Relaxed structures from a DFT study of gaseous ZrCl2(NH2)2; name: diamidodichlorozirconium

They can include metastable forms and fragments. An ion may have rearranged or come apart. Learned potentials proposed many of the starting structures.

The neutral form of ZrCl2(NH2)2 (2 Cl, 4 H, 2 N and 1 Zr atoms, singlet), relaxed in ωB97X-D3(BJ):
9
pbc="F F F"
Zr -0.398 0.374 0.383
Cl -1.858 2.027 -0.457
Cl -0.534 0.135 2.727
N -0.836 -1.391 -0.477
H -0.22 -1.944 -1.056
H -1.726 -1.865 -0.39
N 1.492 0.779 -0.158
H 2.318 0.529 0.372
H 1.763 1.356 -0.944

The cation of ZrCl2(NH2)2 (2 Cl, 4 H, 2 N and 1 Zr atoms, charge +1, doublet), relaxed in ωB97X-D3(BJ):
9
pbc="F F F"
Zr -0.791 0.412 0.508
Cl -1.921 2.139 -0.493
Cl -1.302 -0.439 2.576
N -0.419 -1.107 -0.85
H -0.146 -2.06 -0.611
H -0.399 -1.003 -1.863
N 1.268 0.664 0.304
H 1.979 0.165 0.838
H 1.729 1.228 -0.409

The anion of ZrCl2(NH2)2 (2 Cl, 4 H, 2 N and 1 Zr atoms, charge -1, doublet), relaxed in ωB97X-D3(BJ):
9
pbc="F F F"
Zr -0.488 0.473 0.437
Cl -2.351 1.899 -0.36
Cl -0.457 0.826 2.889
N -0.721 -1.378 -0.503
H -0.287 -1.591 -1.395
H -1.35 -2.132 -0.265
N 1.496 0.625 -0.196
H 2.114 -0.179 -0.24
H 2.043 1.457 -0.368
